Relaxed point defects in In6MoO12 (R-3)

Each is one defect in a periodic cell, named by the atoms that it adds and removes. Nearby atoms may have rearranged, and its site needn't be the most stable one. Unless it was free, the lattice is the bulk crystal's, which may come from another functional.

Ni in place of one In atom (In23Mo4NiO48, charge +3), loosely relaxed in HSE06:
76
Lattice="-4.7544 -8.2349 0 4.7544 -8.2349 0 0 -5.49 11.9321" pbc="T T T"
Mo 4.638 -8.236 0.102
In 1.277 -9.26 0.231
In 0.947 -13.106 0.298
In -2.338 -10.54 0.264
O -1.09 -12.576 0.488
O 2.05 -11.161 0.503
O -0.816 -9.214 0.626
O 0.905 -15.169 1.106
O -4.206 -9.712 1.167
O 3.181 -8.099 1.153
O -0.67 -4.095 1.914
O -0.886 -6.827 1.978
O 1.601 -5.59 1.955
O 1.154 -9.411 2.431
O 0.877 -12.789 2.453
O -2.054 -10.805 2.518
In -1.319 -12.713 2.673
In 2.223 -11.249 2.738
In -0.808 -8.874 2.87
Mo -0.001 -5.422 2.959
In 1.373 -14.712 3.238
In 2.504 -7.98 3.24
In -3.929 -10.176 3.254
O -0.891 -14.61 3.536
O 3.529 -9.915 3.665
O -2.709 -8.392 3.682
O 0.699 -7.126 4.03
O -1.594 -5.47 4.058
O 0.818 -4.331 4.174
O 1.563 -11.394 4.902
O -0.853 -12.477 4.967
O -0.573 -9.629 4.977
O -1.641 -16.079 5.444
O 0.864 -14.665 5.418
Ni -0.955 -14.377 5.363
O -3.989 -10.046 5.418
Mo 0.073 -11.161 5.855
In 3.384 -9.929 5.896
In -2.461 -8.74 5.868
In 2.56 -13.528 6.106
In 0.843 -7.647 6.06
O -2.639 -13.913 6.166
In -3.477 -11.89 6.249
O -1.207 -7.199 6.485
O 3.848 -11.93 6.562
O 1.366 -9.573 6.809
O -1.754 -10.69 6.941
O -1.556 -14.029 7.059
O 0.538 -12.061 7.296
O 1.472 -16.458 7.886
O -0.764 -17.823 7.971
O 0.82 -7.223 8.244
O 2.677 -13.604 8.34
O -3.573 -12.242 8.422
In 3.902 -11.821 8.745
In -1.299 -7.259 8.71
In 1.429 -9.191 8.971
Mo 0.155 -16.687 9.104
In -2.605 -14.151 9.12
In -1.982 -10.907 9.061
In 0.934 -12.995 9.298
O -0.804 -9.204 9.379
O 2.08 -11.111 9.537
O -1.602 -16.088 9.622
O -1.091 -12.774 9.591
O 0.801 -15.145 9.965
O 0.756 -17.971 10.112
O 4.168 -12.371 10.865
O -0.872 -6.786 10.853
O -3.049 -14.04 11.146
O -1.932 -10.84 11.333
O 1.188 -9.218 11.29
O 0.948 -12.788 11.458
In -0.845 -8.929 11.615
In 2.184 -11.132 11.732
In -1.33 -12.775 11.842

Ni in place of one In atom (In23Mo4NiO48, charge +2, atomic moments summing to 0.8 μB), loosely relaxed in HSE06:
76
Lattice="-4.7544 -8.2349 0 4.7544 -8.2349 0 0 -5.49 11.9321" pbc="T T T"
Mo 4.738 -8.261 0.021
In -2.212 -10.69 0.229
In 1.375 -9.225 0.192
In 0.882 -13.083 0.358
O 1.996 -11.179 0.549
O -0.858 -9.178 0.532
O -1.129 -12.575 0.584
O 0.869 -15.154 1.141
O -4.096 -9.665 1.087
O 3.174 -8.077 1.093
O -0.864 -6.778 1.858
O -0.72 -4.086 1.921
O 1.62 -5.673 1.969
O 1.135 -9.382 2.376
O 0.804 -12.781 2.531
O -2.009 -10.76 2.466
In -0.828 -8.87 2.801
In -1.473 -12.702 2.884
In 2.131 -11.21 2.87
Mo -0.082 -5.465 2.915
In 1.224 -14.701 3.226
In -3.892 -10.231 3.227
In 2.472 -7.92 3.151
O 3.597 -9.824 3.576
O -2.711 -8.343 3.625
O -1.021 -14.586 3.737
O 0.614 -7.185 3.98
O 0.969 -4.207 3.981
O -1.504 -5.48 4.078
O -0.5 -9.954 4.713
O 1.802 -11.38 5.004
O -0.822 -12.549 5.117
O 0.874 -14.738 5.384
O -3.871 -10.073 5.442
O 2.999 -7.928 5.531
Ni -0.989 -14.441 5.602
In 3.369 -10.022 5.804
In -2.818 -8.355 5.822
Mo -0.02 -11.035 6.03
In 2.451 -13.32 6.121
In -3.444 -12.018 6.109
In 0.84 -7.518 6.067
O -2.704 -13.951 6.236
O -1.245 -7.16 6.436
O 3.969 -11.93 6.598
O 1.068 -9.59 6.865
O -1.465 -10.771 7.077
O 0.776 -12.344 7.154
O -0.742 -14.744 7.436
O -0.842 -17.688 7.881
O 1.56 -16.582 7.948
O 0.813 -7.242 8.282
O 2.795 -13.589 8.404
O -3.514 -12.118 8.368
In -1.325 -7.276 8.686
In -2.509 -14.079 8.788
In 3.95 -11.805 8.783
Mo 0.065 -16.63 9.072
In 1.371 -9.172 9.052
In 0.962 -12.968 9.209
In -2.074 -10.824 9.17
O -1.085 -12.707 9.517
O 2.085 -11.075 9.501
O -0.84 -9.184 9.461
O -1.667 -16.092 9.759
O 0.778 -15.116 9.901
O 0.585 -17.911 10.136
O -3.218 -13.83 10.899
O 4.09 -12.265 10.907
O -0.987 -6.788 10.898
O 1.152 -9.272 11.344
O 0.917 -12.79 11.387
O -2.012 -10.839 11.36
In -1.307 -12.777 11.712
In -0.873 -8.911 11.685
In 2.248 -11.229 11.765

Ni in place of one In atom (In23Mo4NiO48, charge +1), loosely relaxed in HSE06:
76
Lattice="-4.7544 -8.2349 0 4.7544 -8.2349 0 0 -5.49 11.9321" pbc="T T T"
In -2.188 -10.707 0.151
In 1.383 -9.196 0.189
In 0.878 -13.091 0.322
O -1.12 -12.593 0.534
O -0.862 -9.181 0.533
O 1.979 -11.161 0.565
O 3.13 -8.06 1.043
O 0.829 -15.175 1.148
O -4.114 -9.67 1.058
O -0.844 -6.79 1.88
O 1.647 -5.693 1.944
O -0.703 -4.063 1.965
O -2.033 -10.78 2.416
O 1.115 -9.296 2.421
O 0.809 -12.795 2.504
In -1.477 -12.746 2.784
In 2.15 -11.186 2.812
In -0.885 -8.971 2.826
Mo -0.107 -5.533 2.993
In 2.513 -7.831 3.096
In -3.93 -10.29 3.211
In 1.156 -14.712 3.289
O 3.589 -9.78 3.57
O -2.781 -8.368 3.555
O -0.984 -14.541 3.85
O 0.708 -6.914 4.044
O 0.929 -4.181 3.989
O -1.602 -5.49 4.083
O -0.872 -11.961 4.771
O 1.683 -11.173 4.908
O -0.546 -9.321 4.993
O 0.911 -14.903 5.497
O -3.854 -10.11 5.454
O 2.929 -7.973 5.515
Ni -0.922 -14.708 5.849
In 3.347 -10.044 5.822
In -2.562 -8.518 5.764
Mo -0.01 -11.003 5.947
In -3.475 -12.08 6.094
In 0.786 -7.628 6.091
In 2.443 -13.458 6.192
O -2.58 -13.993 6.35
O 3.897 -11.988 6.532
O -1.22 -7.082 6.507
O 1.207 -9.597 6.921
O 0.742 -12.339 7.026
O -1.401 -10.771 7.094
O -0.651 -14.935 7.624
O -0.804 -17.802 7.893
O 1.605 -16.619 7.909
O -3.541 -12.125 8.309
O 0.8 -7.252 8.333
O 2.745 -13.586 8.428
In -2.418 -14.144 8.669
In 3.923 -11.781 8.754
In -1.32 -7.263 8.753
Mo 0.098 -16.607 8.986
In 0.885 -12.998 9.145
In 1.369 -9.195 9.068
In -2.134 -10.8 9.159
O -1.129 -12.69 9.496
O 2.036 -11.123 9.492
O -0.865 -9.191 9.501
O -1.652 -16.192 9.818
O 0.798 -15.138 9.92
O 0.665 -17.887 10.082
O -3.214 -13.84 10.873
O 4.114 -12.251 10.877
O -0.999 -6.79 10.912
O 0.871 -12.792 11.353
O -2.019 -10.86 11.384
O 1.141 -9.304 11.36
In -1.297 -12.784 11.703
In 2.236 -11.267 11.745
In -0.869 -8.931 11.734
Mo -4.724 -13.748 11.926

Ni in place of one In atom (In23Mo4NiO48, atomic moments summing to 1 μB), loosely relaxed in HSE06:
76
Lattice="-4.7544 -8.2349 0 4.7544 -8.2349 0 0 -5.49 11.9321" pbc="T T T"
Mo -4.725 -8.226 0.013
In -2.18 -10.696 0.145
In 1.396 -9.189 0.212
In 0.87 -13.051 0.266
O -1.116 -12.587 0.524
O -0.845 -9.169 0.54
O 1.97 -11.158 0.572
O -4.068 -9.674 1.028
O 0.831 -15.154 1.143
O 3.169 -8.081 1.107
O -0.826 -6.794 1.876
O 1.667 -5.653 1.934
O -0.691 -4.081 1.923
O -1.993 -10.784 2.4
O 1.134 -9.308 2.442
O 0.805 -12.793 2.487
In -1.46 -12.754 2.804
In 2.155 -11.22 2.827
In -0.866 -8.965 2.835
Mo -0.083 -5.526 2.987
In -3.884 -10.304 3.177
In 2.551 -7.908 3.201
In 1.187 -14.692 3.291
O 3.64 -9.872 3.503
O -2.781 -8.361 3.525
O -0.952 -14.552 3.876
O 0.692 -6.878 4.03
O 0.948 -4.169 3.977
O -1.613 -5.436 4.058
O -0.855 -11.911 4.755
O 1.676 -11.123 4.942
O -0.57 -9.285 4.985
O -3.841 -10.095 5.428
O 2.777 -8.129 5.412
O 0.975 -14.895 5.496
In -2.517 -8.517 5.746
Ni -0.878 -14.745 5.843
In 3.43 -10.061 5.757
Mo -0.004 -11.009 5.998
In -3.415 -12.062 6.104
In 0.811 -7.645 6.097
In 2.472 -13.461 6.187
O -2.594 -13.975 6.388
O 3.919 -11.99 6.513
O -1.181 -7.068 6.529
O 0.711 -12.389 7.023
O -1.532 -10.863 7.045
O 0.95 -9.634 7.03
O -0.667 -15.039 7.678
O -0.859 -17.823 7.889
O 1.599 -16.601 7.878
O 2.745 -13.566 8.427
O -3.581 -12.125 8.351
O 0.827 -7.259 8.366
In -2.439 -14.086 8.627
In 3.907 -11.718 8.745
In -1.304 -7.243 8.759
Mo 0.068 -16.535 8.924
In -2.186 -10.761 9.15
In 1.356 -9.184 9.117
In 0.886 -12.999 9.16
O -1.127 -12.674 9.488
O 2.012 -11.126 9.503
O -0.89 -9.177 9.509
O -1.64 -16.238 9.878
O 0.673 -17.889 10.009
O 0.814 -15.157 9.955
O -3.214 -13.811 10.875
O 4.077 -12.265 10.884
O -1.011 -6.786 10.926
O 0.88 -12.793 11.365
O -2.023 -10.856 11.378
O 1.131 -9.308 11.364
In -1.305 -12.779 11.7
In -0.876 -8.912 11.738
In 2.22 -11.247 11.758

Ni in place of one In atom (In23Mo4NiO48, charge -1, atomic moments summing to 1.9 μB), loosely relaxed in HSE06:
76
Lattice="-4.7544 -8.2349 0 4.7544 -8.2349 0 0 -5.49 11.9321" pbc="T T T"
Mo -4.727 -8.215 0.019
In 0.872 -13.014 0.189
In -2.186 -10.711 0.169
In 1.395 -9.198 0.199
O -1.127 -12.622 0.546
O -0.847 -9.172 0.541
O 1.973 -11.15 0.565
O -4.072 -9.686 1.028
O 0.859 -15.167 1.096
O 3.162 -8.086 1.084
O -0.854 -6.81 1.892
O 1.582 -5.604 1.89
O -0.709 -4.044 1.937
O 0.839 -12.792 2.439
O -1.979 -10.799 2.402
O 1.138 -9.322 2.44
In -1.417 -12.764 2.782
In 2.192 -11.253 2.818
In -0.863 -8.953 2.832
Mo -0.035 -5.524 2.964
In -3.875 -10.308 3.182
In 2.566 -7.956 3.204
In 1.233 -14.679 3.274
O 3.646 -9.881 3.516
O -2.786 -8.379 3.501
O -0.922 -14.602 3.641
O 0.704 -6.871 4.031
O -1.581 -5.391 4.037
O 0.966 -4.162 3.983
O -0.862 -11.967 4.77
O 1.651 -11.118 4.936
O -0.597 -9.311 4.979
O 1.076 -14.853 5.445
O -3.854 -10.068 5.433
O 2.757 -8.127 5.4
Ni -0.906 -14.718 5.782
In 3.418 -10.046 5.773
In -2.527 -8.486 5.76
Mo -0.012 -11.008 5.994
In -3.416 -12.032 6.114
In 0.832 -7.61 6.124
In 2.496 -13.456 6.173
O -2.681 -13.943 6.459
O 3.907 -11.968 6.514
O -1.148 -7.075 6.559
O 0.694 -12.388 7.036
O -1.551 -10.865 7.04
O 0.939 -9.635 7.031
O -0.652 -15.136 7.804
O -0.88 -17.826 7.901
O 1.626 -16.646 7.928
O 2.752 -13.553 8.434
O -3.601 -12.101 8.361
O 0.85 -7.271 8.41
In -2.526 -13.999 8.656
In 3.916 -11.653 8.762
In -1.318 -7.25 8.777
Mo 0.003 -16.442 8.894
In -2.256 -10.679 9.149
In 1.347 -9.194 9.131
In 0.889 -12.992 9.163
O -1.129 -12.668 9.477
O 2 -11.127 9.511
O -0.859 -9.183 9.517
O 0.666 -17.98 10.002
O -1.613 -16.331 9.979
O 0.858 -15.181 10.009
O -3.207 -13.826 10.858
O 4.051 -12.303 10.874
O -0.993 -6.808 10.92
O 0.872 -12.792 11.368
O -1.982 -10.849 11.394
O 1.13 -9.329 11.384
In -1.317 -12.779 11.702
In 2.215 -11.249 11.737
In -0.867 -8.909 11.751
